Relaxed structures: In0.25Al0.3125Ga0.4375N/GaN on GaN(0001)

Each layer is strained to the substrate's lattice, and an alloy is one quasirandom cell.

A superlattice of the two layers (Al7Ga35In6N48), relaxed in r2SCAN:
96
Lattice="6.364 0 0 -3.182 5.5114 0 0 0 31.5045" pbc="T T T"
N 1.604 1.053 0.625
N 0.151 3.663 0.623
N 3.056 3.661 0.643
N 4.781 0.883 0.69
Ga 0.005 1.87 1.297
Ga 3.198 1.864 1.319
In -1.573 4.6 1.315
Al 1.598 4.596 1.335
N -0.101 1.891 3.237
N 3.303 1.879 3.28
N 1.593 4.636 3.284
N -1.566 4.517 3.4
Al 4.801 0.945 3.903
Ga 0.004 3.662 4.007
Ga 3.197 3.687 3.966
In 1.581 0.96 4.071
N 4.937 1.004 5.785
N 3.323 3.752 5.899
N -0.106 3.6 5.994
N 1.482 0.852 6.197
Al -0.019 1.842 6.671
In 3.251 1.843 6.71
Al -1.583 4.569 6.686
In 1.604 4.62 6.664
N -0.041 1.872 8.607
N -1.568 4.548 8.64
N 3.192 1.83 8.82
N 1.548 4.581 8.787
Ga 1.553 0.916 9.291
Al -0.007 3.651 9.31
Ga 4.786 0.913 9.401
Ga 3.167 3.678 9.37
N 1.562 1.018 11.247
N 0.113 3.631 11.197
N 4.768 0.864 11.347
N 3.043 3.648 11.296
Ga 3.171 1.84 11.929
Ga -0.021 1.852 11.944
Al 1.565 4.569 11.946
In -1.587 4.573 11.975
N -0.14 1.871 13.892
N 3.289 1.863 13.884
N 1.567 4.618 13.891
N -1.604 4.482 14.065
Al 4.757 0.913 14.549
Ga 0.002 3.654 14.63
Ga 3.146 3.652 14.611
In 1.575 0.952 14.663
N 4.764 0.903 16.485
N 0.001 3.65 16.587
N 3.159 3.65 16.577
N 1.582 0.907 16.766
Ga -1.603 4.552 17.249
Ga 1.582 4.59 17.22
Ga -0.037 1.822 17.263
Ga 3.202 1.823 17.259
N -0.021 1.827 19.208
N 3.193 1.827 19.206
N -1.597 4.567 19.2
N 1.586 4.587 19.18
Ga 1.586 0.904 19.816
Ga -0.003 3.664 19.841
Ga 3.174 3.664 19.842
Ga 4.768 0.902 19.859
N 1.588 0.912 21.775
N 4.77 0.91 21.803
N 0 3.669 21.79
N 3.176 3.669 21.791
Ga 0.002 1.831 22.429
Ga 3.175 1.831 22.43
Ga -1.594 4.59 22.426
Ga 1.588 4.585 22.44
N 0.004 1.838 24.38
N 3.179 1.838 24.38
N -1.591 4.595 24.378
N 1.591 4.591 24.388
Ga 1.592 0.918 25.028
Ga 4.774 0.922 25.015
Ga -0.002 3.675 25.025
Ga 3.186 3.675 25.024
N 1.595 0.923 26.98
N 4.777 0.928 26.961
N 0 3.682 26.976
N 3.19 3.682 26.974
Ga -0.001 1.843 27.612
Ga 3.191 1.844 27.612
Ga -1.588 4.6 27.632
Ga 1.596 4.605 27.599
N 1.6 4.614 29.539
N -0.003 1.846 29.56
N 3.2 1.848 29.56
N -1.586 4.604 29.597
Ga 4.78 0.922 30.224
Ga 1.6 0.953 30.196
Ga 0.032 3.682 30.195
Ga 3.164 3.681 30.206

A superlattice of the two layers (Al8Ga33In7N48), relaxed in r2SCAN:
96
Lattice="6.364 0 0 -3.182 5.5114 0 0 0 31.5045" pbc="T T T"
N -0.099 1.882 0.614
N -1.566 4.501 0.595
N 3.306 1.867 0.659
N 1.593 4.635 0.717
Al 4.806 0.949 1.284
Ga -0.017 3.663 1.336
Ga 3.22 3.686 1.292
In 1.582 0.915 1.387
N 4.944 1.015 3.147
N 3.35 3.771 3.22
N -0.11 3.614 3.32
N 1.49 0.858 3.517
Al -0.007 1.855 4.001
In 3.253 1.862 4.032
Al -1.571 4.583 4.029
In 1.616 4.62 3.98
N -0.024 1.886 5.93
N -1.556 4.561 5.972
N 3.206 1.845 6.14
N 1.565 4.593 6.103
Ga 1.569 0.932 6.609
Al 0.011 3.665 6.627
Ga 4.799 0.924 6.718
Ga 3.178 3.689 6.697
N 0.134 3.646 8.506
N 1.58 1.038 8.555
N 3.058 3.662 8.624
N 4.782 0.876 8.667
Ga -0.001 1.869 9.248
Ga 3.183 1.852 9.254
In -1.563 4.594 9.27
Al 1.577 4.581 9.271
N -0.114 1.89 11.182
N 3.289 1.868 11.213
N 1.571 4.625 11.22
N -1.576 4.507 11.35
Al 4.786 0.935 11.839
Ga 3.178 3.676 11.895
In 1.57 0.955 12.004
Ga -0.005 3.655 11.959
N 4.92 0.993 13.723
N 3.303 3.742 13.825
N -0.114 3.592 13.939
N 1.472 0.847 14.122
Al -0.029 1.83 14.599
Al -1.599 4.563 14.597
In 1.595 4.611 14.616
In 3.235 1.838 14.652
N -0.045 1.822 16.529
N -1.614 4.558 16.528
N 1.575 4.584 16.742
N 3.172 1.823 16.766
Ga 1.543 0.886 17.233
Ga 4.775 0.914 17.332
Ga -0.041 3.645 17.259
Ga 3.184 3.672 17.316
N 1.561 0.897 19.2
N -0.026 3.654 19.215
N 4.768 0.91 19.263
N 3.174 3.668 19.253
Ga -0.008 1.826 19.882
Ga 3.157 1.82 19.857
Ga -1.603 4.584 19.878
Ga 1.57 4.576 19.867
N -0.005 1.829 21.824
N 3.168 1.825 21.809
N -1.597 4.586 21.821
N 1.578 4.581 21.816
Ga 4.762 0.91 22.45
Ga 1.584 0.91 22.462
Ga -0.009 3.666 22.462
Ga 3.173 3.663 22.45
N 1.589 0.914 24.407
N 4.77 0.916 24.398
N -0.004 3.67 24.407
N 3.18 3.669 24.398
Ga -0.003 1.832 25.042
Ga 3.18 1.834 25.042
Ga -1.595 4.589 25.045
Ga 1.591 4.59 25.035
N 0.004 1.836 26.99
N 3.186 1.839 26.989
N -1.59 4.594 26.994
N 1.597 4.595 26.977
Ga 1.597 0.923 27.633
Ga 4.776 0.915 27.626
Ga 0.011 3.678 27.616
Ga 3.179 3.676 27.629
N 1.603 0.927 29.587
N 4.78 0.914 29.568
N 0.022 3.685 29.557
N 3.179 3.681 29.577
Ga 3.203 1.845 30.22
Ga -0.001 1.854 30.195
Ga -1.575 4.585 30.183
Ga 1.595 4.598 30.245
